Relaxed structures from a DFT study of Si on Co's site at the basal ⟨a⟩ edge dislocation in Co (P63/mmc)

They can include metastable forms and reference structures, such as a clean host or a free molecule. Learned potentials proposed many of the starting structures, and made any amorphous part.

The defect in the perfect supercell (Co255Si, net moment 419.8 μB), relaxed in RPBE with the first 22 atoms held:
256
Lattice="20.1267 0 0 10.0633 16.312 0 0 0 8.7151" pbc="T T T"
Co 8.805 6.117 0.726
Co 11.321 6.117 0.726
Co 18.869 10.195 0.726
Co 21.385 10.195 0.726
Co 10.063 0 1.453
Co 10.063 4.078 1.453
Co 20.127 12.234 1.453
Co 10.063 2.039 2.905
Co 10.063 6.117 2.905
Co 20.127 10.195 2.905
Co 20.126 14.273 2.905
Co 8.805 6.117 5.084
Co 11.321 6.117 5.084
Co 18.869 10.195 5.084
Co 21.385 10.195 5.084
Co 10.063 0 5.81
Co 10.063 4.078 5.81
Co 20.127 12.234 5.81
Co 10.063 2.039 7.263
Co 10.063 6.117 7.263
Co 20.127 10.195 7.263
Co 20.126 14.273 7.263
Co 3.774 2.038 0.724
Co 6.288 2.037 0.728
Co 8.806 2.039 0.727
Co 11.322 2.039 0.727
Co 13.84 2.038 0.728
Co 16.354 2.037 0.725
Co 18.872 2.051 0.727
Co 21.382 2.052 0.726
Co 3.773 6.116 0.726
Co 6.289 6.116 0.726
Co 13.837 6.117 0.726
Co 16.354 6.116 0.726
Co 18.869 6.119 0.726
Co 21.386 6.12 0.725
Co 6.291 10.196 0.726
Co 8.805 10.192 0.725
Co 11.322 10.193 0.725
Co 13.837 10.197 0.726
Co 16.353 10.195 0.726
Co 23.901 10.196 0.726
Co 8.809 14.261 0.727
Co 11.318 14.262 0.727
Co 13.837 14.274 0.725
Co 16.351 14.274 0.728
Co 18.869 14.273 0.727
Co 21.385 14.274 0.727
Co 23.903 14.275 0.728
Co 26.417 14.274 0.725
Si -0.001 0 1.449
Co 2.513 4.073 1.447
Co 15.095 4.077 1.45
Co 17.611 4.072 1.447
Co 20.126 4.09 1.45
Co 15.094 8.156 1.45
Co 10.062 12.221 1.45
Co 12.576 12.239 1.447
Co 27.675 12.239 1.447
Co 2.512 -0.001 1.453
Co 5.017 0 1.452
Co 7.545 0 1.452
Co 12.579 0 1.452
Co 15.108 0 1.452
Co 17.614 -0.001 1.454
Co 5.029 4.077 1.45
Co 7.546 4.077 1.452
Co 12.579 4.077 1.451
Co 5.03 8.156 1.45
Co 7.546 8.156 1.451
Co 10.062 8.154 1.451
Co 12.578 8.156 1.451
Co 17.609 8.155 1.451
Co 20.126 8.158 1.451
Co 22.642 8.156 1.451
Co 15.093 12.235 1.451
Co 17.61 12.234 1.452
Co 22.642 12.235 1.451
Co 25.159 12.235 1.45
Co 2.522 2.043 2.907
Co 5.033 2.04 2.905
Co 7.548 2.038 2.906
Co 12.579 2.039 2.905
Co 15.094 2.04 2.905
Co 17.605 2.042 2.908
Co 20.127 2.051 2.898
Co 5.032 6.117 2.905
Co 7.548 6.117 2.905
Co 12.579 6.117 2.905
Co 15.095 6.117 2.905
Co 17.612 6.117 2.904
Co 20.127 6.12 2.905
Co 22.642 6.117 2.904
Co 7.548 10.195 2.904
Co 10.064 10.193 2.905
Co 12.579 10.195 2.905
Co 15.096 10.195 2.905
Co 17.611 10.195 2.905
Co 22.642 10.195 2.905
Co 25.159 10.195 2.905
Co 10.063 14.259 2.9
Co 12.585 14.27 2.908
Co 15.096 14.272 2.906
Co 17.611 14.273 2.906
Co 22.643 14.274 2.906
Co 25.158 14.272 2.906
Co 27.668 14.269 2.908
Co 1.258 -0.001 3.626
Co 3.771 0 3.63
Co 6.286 0 3.629
Co 8.804 0 3.631
Co 11.32 0 3.631
Co 13.838 0 3.629
Co 16.353 0 3.63
Co 18.866 -0.001 3.626
Co 3.771 4.079 3.628
Co 6.288 4.078 3.629
Co 8.804 4.077 3.631
Co 11.32 4.077 3.631
Co 13.836 4.078 3.629
Co 16.354 4.079 3.628
Co 18.872 4.072 3.629
Co 21.379 4.073 3.629
Co 6.288 8.156 3.629
Co 8.803 8.156 3.63
Co 11.32 8.156 3.63
Co 13.836 8.156 3.629
Co 16.352 8.155 3.629
Co 18.867 8.155 3.63
Co 21.384 8.156 3.63
Co 23.899 8.155 3.629
Co 8.807 12.238 3.63
Co 11.316 12.239 3.63
Co 13.834 12.233 3.628
Co 16.351 12.234 3.63
Co 18.867 12.234 3.631
Co 21.384 12.234 3.631
Co 23.9 12.234 3.629
Co 26.417 12.233 3.628
Co 1.257 2.038 5.081
Co 3.773 2.038 5.085
Co 6.29 2.038 5.084
Co 8.806 2.039 5.085
Co 11.322 2.039 5.084
Co 13.838 2.039 5.084
Co 16.354 2.038 5.085
Co 18.87 2.038 5.081
Co 3.774 6.117 5.084
Co 6.29 6.117 5.084
Co 13.837 6.117 5.084
Co 16.353 6.117 5.084
Co 18.869 6.116 5.083
Co 21.385 6.117 5.083
Co 6.29 10.195 5.084
Co 8.806 10.195 5.083
Co 11.322 10.196 5.083
Co 13.837 10.195 5.084
Co 16.353 10.195 5.084
Co 23.901 10.195 5.084
Co 8.806 14.274 5.082
Co 11.321 14.274 5.082
Co 13.837 14.273 5.085
Co 16.353 14.273 5.085
Co 18.869 14.273 5.085
Co 21.385 14.273 5.084
Co 23.901 14.273 5.084
Co 26.417 14.273 5.085
Co -0.001 0 5.809
Co 2.502 0 5.807
Co 5.026 0 5.809
Co 7.545 0 5.81
Co 12.58 0 5.809
Co 15.098 0 5.809
Co 17.623 0 5.807
Co 2.513 4.077 5.808
Co 5.03 4.077 5.807
Co 7.546 4.077 5.809
Co 12.579 4.078 5.809
Co 15.094 4.077 5.807
Co 17.611 4.076 5.808
Co 20.125 4.078 5.81
Co 5.03 8.156 5.808
Co 7.546 8.156 5.808
Co 10.062 8.157 5.808
Co 12.578 8.156 5.808
Co 15.094 8.156 5.808
Co 17.61 8.155 5.808
Co 20.125 8.155 5.808
Co 22.641 8.156 5.808
Co 7.548 12.235 5.808
Co 10.062 12.233 5.811
Co 12.577 12.235 5.808
Co 15.093 12.234 5.808
Co 17.61 12.234 5.809
Co 22.642 12.234 5.809
Co 25.158 12.234 5.807
Co 2.517 2.037 7.26
Co 5.032 2.039 7.262
Co 7.548 2.038 7.264
Co 12.58 2.038 7.264
Co 15.095 2.038 7.262
Co 17.61 2.036 7.26
Co 20.127 2.044 7.254
Co 5.032 6.116 7.263
Co 7.547 6.117 7.263
Co 12.579 6.117 7.263
Co 15.095 6.117 7.263
Co 17.611 6.115 7.262
Co 20.127 6.116 7.262
Co 22.643 6.116 7.262
Co 7.548 10.197 7.262
Co 10.064 10.196 7.262
Co 12.579 10.197 7.262
Co 15.095 10.195 7.263
Co 17.611 10.195 7.263
Co 22.643 10.195 7.263
Co 25.159 10.195 7.263
Co 10.064 14.269 7.255
Co 12.58 14.276 7.261
Co 15.096 14.273 7.263
Co 17.611 14.274 7.264
Co 22.643 14.274 7.264
Co 25.158 14.274 7.263
Co 27.674 14.276 7.261
Co 1.253 0.001 7.983
Co 3.774 0 7.985
Co 6.286 0 7.989
Co 8.804 0 7.989
Co 11.32 0 7.989
Co 13.838 0 7.989
Co 16.352 0 7.985
Co 18.872 -0.001 7.984
Co 3.774 4.076 7.986
Co 6.289 4.077 7.987
Co 8.804 4.077 7.988
Co 11.32 4.077 7.988
Co 13.835 4.077 7.987
Co 16.351 4.076 7.985
Co 18.865 4.072 7.989
Co 21.386 4.073 7.989
Co 6.288 8.156 7.987
Co 8.804 8.156 7.986
Co 11.319 8.156 7.986
Co 13.835 8.157 7.987
Co 16.352 8.155 7.987
Co 18.868 8.155 7.987
Co 21.383 8.155 7.987
Co 23.899 8.155 7.987
Co 8.801 12.239 7.989
Co 11.322 12.24 7.99
Co 13.837 12.235 7.986
Co 16.352 12.235 7.988
Co 18.868 12.234 7.988
Co 21.384 12.234 7.988
Co 23.899 12.235 7.987
Co 26.414 12.235 7.986
